Relaxed surfaces of LaNaAu2As2 (Pnnm)

Miller indices refer to the conventional cell with roughly a = 8.0 Å, b = 7.7 Å, c = 4.4 Å. A slab's termination, or an adsorbate's site, needn't be the most stable one. Unless it was free, the lattice is the bulk crystal's, which may come from another functional.

A (031) slab (20 As, 20 Au, 10 La and 10 Na atoms), relaxed in r2SCAN+rVV10:
60
Lattice="8.0827 0 0 0 15.3332 0 0 0 24.5847" pbc="T T F"
As 2.335 1.36 7.581
As 1.706 9.027 7.581
Au 4.601 0.239 7.702
As 5.8 6.164 7.745
Au 7.523 7.906 7.702
As 6.324 13.831 7.745
La 4.217 3.725 8.147
Na 0.084 4.153 8.105
La 7.907 11.391 8.147
Na 3.957 11.82 8.105
Au 2.035 6.665 8.309
Au 2.006 14.331 8.309
La 7.775 0.083 9.973
Au 2.008 2.334 9.967
La 4.349 7.75 9.973
Au 2.034 10 9.967
As 6.193 2.631 10.099
As 2.265 4.948 10.102
Au 6.166 5.233 10.142
As 5.931 10.298 10.099
As 1.776 12.615 10.102
Au 5.958 12.9 10.142
Na 3.846 0.054 10.44
Na 0.196 7.721 10.44
Au 2.255 6.353 12.236
Au 1.786 14.019 12.236
As 1.646 1.231 12.251
Au 5.827 1.37 12.349
La 0 3.861 12.292
Na 4.041 3.861 12.292
As 6.437 6.491 12.334
As 2.395 8.898 12.251
Au 6.297 9.036 12.349
Na 0 11.528 12.292
La 4.041 11.528 12.292
As 5.687 14.158 12.334
Na 7.887 0.002 14.145
Na 4.237 7.669 14.145
Au 1.917 2.489 14.443
Au 2.124 10.156 14.443
As 5.817 2.774 14.483
As 1.89 5.091 14.485
As 6.307 10.441 14.483
As 2.151 12.758 14.485
Au 6.075 5.389 14.618
La 0.308 7.639 14.611
Au 6.049 13.055 14.618
La 3.733 15.306 14.611
Au 6.048 1.058 16.276
Au 6.076 8.724 16.276
La 3.866 3.998 16.438
La 0.176 11.664 16.438
Na 7.998 3.569 16.48
Na 4.126 11.236 16.48
As 2.282 1.558 16.839
As 1.759 9.225 16.839
Au 3.482 7.483 16.882
Au 0.56 15.15 16.882
As 5.747 6.362 17.003
As 6.377 14.029 17.003

A (110) slab (16 As, 16 Au, 8 La and 8 Na atoms), relaxed in r2SCAN+rVV10 with the first 16 atoms held:
48
Lattice="8.8848 0 0 0 11.0825 0 0 0 26.6999" pbc="T T F"
As 0 9.163 11.374
As 4.442 9.163 11.374
Au 2.221 3.527 11.696
Au 6.664 3.527 11.696
As 2.221 5.475 13.35
As 6.664 5.475 13.35
Au 0 10.69 13.424
Au 4.442 10.69 13.424
Na 0 2.947 13.864
Na 4.442 2.947 13.864
Na 2.221 8.489 13.864
Na 6.664 8.489 13.864
Au 0 6.288 14.304
Au 4.442 6.288 14.304
As 2.221 0.42 14.378
As 6.664 0.42 14.378
As 6.664 0.298 7.241
Au -0.001 6.156 7.972
Au 4.443 6.156 7.972
Na 6.664 3.537 8.096
Na 4.783 9.193 8.255
Na 8.544 9.193 8.255
Na 2.221 3.339 8.602
Au 4.99 1.225 8.776
Au 8.338 1.225 8.776
As 2.221 6.298 8.823
As 6.664 6.335 8.834
Au 2.221 8.354 10.369
Au 6.664 8.288 10.502
As 0.028 2.635 10.783
As 4.414 2.635 10.783
La 0.007 5.903 11.121
La 4.435 5.903 11.121
La 6.664 0.326 11.256
La 2.221 0.363 11.259
Au 6.664 2.233 16.166
La 2.221 5.343 16.507
La 6.664 5.317 16.597
As 0.069 7.6 16.564
As 4.374 7.6 16.564
La 0.056 11.059 16.619
La 4.387 11.059 16.619
Au 6.664 8.515 16.713
As 4.449 3.329 16.851
As 8.878 3.329 16.851
Au 2.221 8.811 17.062
Au 2.221 2.148 17.196
As 2.221 10.956 18.536

A (001) slab (12 As, 12 Au, 6 La and 6 Na atoms), relaxed in r2SCAN+rVV10:
36
Lattice="7.5823 0 0 0 8.0827 0 0 0 26.7461" pbc="T T F"
As 6.03 5.648 7.464
As 1.403 1.794 7.754
Au 6.91 3.204 8.013
La 3.552 3.95 7.99
Na 3.713 7.963 8.094
Au 0.787 5.725 8.262
La 7.492 0.185 9.816
As 5.113 2.185 9.892
Au 5.292 5.984 9.907
As 2.569 5.942 10.026
Au 2.521 1.912 10.084
Na 0.116 4.051 10.614
Au 6.292 2.035 12.176
Au 1.29 6.168 12.23
As 6.28 6.321 12.225
Na 3.831 8.075 12.217
As 1.3 1.749 12.288
La 3.757 4.029 12.251
La 7.548 0.018 14.444
As 5.091 2.298 14.407
Au 2.501 2.012 14.519
Na 0.04 4.055 14.477
As 2.489 5.809 14.469
Au 5.081 5.962 14.465
Na 3.907 8.078 16.08
Au 6.312 2.135 16.61
As 6.36 6.187 16.668
As 1.322 1.861 16.802
Au 1.501 6.145 16.787
La 3.701 3.862 16.878
Au 4.579 6.405 18.432
Na 7.504 4.166 18.6
La 7.343 0.096 18.704
Au 3.118 0.843 18.682
As 5.194 2.253 18.941
As 2.239 6.481 19.23

A (201) slab (16 As, 16 Au, 8 La and 8 Na atoms), relaxed in r2SCAN+rVV10:
48
Lattice="7.5823 0 0 0 12.0113 0 0 0 26.3613" pbc="T T F"
As 2.376 10.571 7.681
Na 3.607 1.401 7.924
As 5.169 5 7.977
La 3.993 7.672 8.144
Au 2.803 4.313 8.168
Au 4.678 10.639 8.608
As 1.143 2.756 9.098
Au 6.193 3.055 9.229
Na 0.055 5.829 9.418
Au 1.381 8.985 9.384
La 0.096 11.939 9.403
As 6.389 9.028 9.558
Au 2.51 1.419 10.849
As 2.489 7.214 10.811
As 5.086 1.406 10.889
La 3.924 4.391 10.956
Au 5.037 7.471 11.11
Na 3.715 10.23 11.216
Na 7.561 2.739 12.244
Au 1.237 5.642 12.342
As 1.306 11.625 12.295
Au 6.318 11.757 12.388
La 0.046 8.72 12.499
As 6.291 5.867 12.632
As 2.5 3.934 13.729
La 3.838 1.082 13.862
Au 5.028 4.159 14.019
Au 2.527 10.056 13.973
Na 3.77 7.062 14.118
As 5.097 10.188 14.066
Na 7.507 11.583 15.145
Au 1.246 2.331 15.251
La 0.132 5.411 15.405
As 6.28 2.588 15.55
As 1.295 8.395 15.473
Au 6.301 8.383 15.513
As 2.598 0.774 16.804
Na 3.846 3.973 16.944
Au 5.172 0.817 16.977
La 3.887 9.874 16.958
Au 2.401 6.747 17.133
As 4.934 7.046 17.263
Au 0.887 11.174 17.753
La 0.202 2.129 18.217
Au 6.594 5.489 18.194
As 1.378 4.802 18.385
Na 7.398 8.401 18.437
As 6.167 11.242 18.68

A (120) slab (32 As, 32 Au, 16 La and 16 Na atoms), relaxed in r2SCAN+rVV10:
96
Lattice="8.8848 0 0 0 17.8553 0 0 0 29.3694" pbc="T T F"
La 0.01 0.305 8.034
Na 2.229 9.344 8.343
Au 0.021 11.574 8.515
Au 4.423 11.598 8.526
As 2.217 12.582 8.571
As 8.871 3.197 8.909
Au 2.34 2.046 8.997
Au 6.543 2.022 8.998
As 4.453 3.368 8.954
As 6.664 11.067 9.342
Na 4.316 14.746 9.404
Na 0.009 14.552 9.542
La 2.24 5.295 9.65
As 2.234 17.232 9.611
As 6.672 17.172 9.604
La 6.653 5.332 9.676
As 0.11 7.474 9.86
As 4.327 7.507 9.868
Au 6.672 8.479 10.098
Au 4.455 17.419 10.878
Au 0.007 17.33 11
Au 2.223 12.993 11.097
Au 2.208 8.201 11.21
Au 6.669 12.876 11.291
Au 0.003 3.815 11.444
La 4.494 10.489 11.443
Au 4.451 3.877 11.504
La 8.836 10.495 11.451
Na 2.204 1.557 11.755
Na 6.699 1.563 11.769
As 0.011 13.617 12.349
As 4.439 13.637 12.301
As 2.214 4.285 12.687
As 6.683 4.334 12.68
La 2.244 15.813 12.842
La 6.647 15.806 12.812
Na 4.58 6.94 12.859
Na 8.761 6.933 12.872
As 4.458 0.154 13.424
As 6.674 9.407 13.363
As 2.22 9.539 13.387
As 8.878 0.11 13.504
Au 2.239 0.698 14.576
Au 6.653 0.68 14.628
Au 4.461 9.886 14.577
Au 8.874 9.92 14.599
Na 2.223 12.197 14.637
La 0.005 3.222 14.681
La 4.448 3.218 14.688
Au 2.211 5.76 14.741
Na 6.665 12.098 14.733
Au 6.681 5.742 14.794
Au 0.019 14.409 14.793
Au 4.432 14.375 14.77
As 0.016 6.286 15.946
As 4.436 6.33 15.865
As 6.662 14.756 15.982
As 2.232 14.888 16.006
La 6.687 8.482 16.527
Na 0.138 17.355 16.511
Na 4.318 17.362 16.497
La 2.204 8.489 16.558
As 2.24 2.105 16.689
As 6.657 2.154 16.682
As 4.454 10.678 17.02
As 8.881 10.658 17.068
Na 2.256 4.877 17.6
Na 6.647 4.883 17.614
Au 0.008 2.562 17.865
Au 4.446 2.625 17.926
La 0.052 13.806 17.926
La 4.393 13.8 17.918
Au 2.227 11.419 18.078
Au 6.65 16.094 18.159
Au 6.666 11.302 18.273
Au 4.45 6.965 18.369
Au 0.013 6.876 18.492
Au 2.23 15.816 19.271
As 4.553 16.821 19.509
As 8.77 16.788 19.501
La 2.21 1.107 19.693
La 6.683 1.144 19.72
As 2.229 7.123 19.766
As 6.676 7.063 19.759
Na 4.451 9.743 19.827
Na 8.759 9.549 19.966
As 2.222 13.228 20.027
As 0.011 3.072 20.415
Au 2.1 4.417 20.371
Au 6.783 4.394 20.372
As 4.429 3.242 20.461
As 6.659 11.712 20.798
Au 8.865 12.697 20.843
Au 4.463 12.721 20.855
Na 6.671 14.951 21.027
La 4.452 6.135 21.335
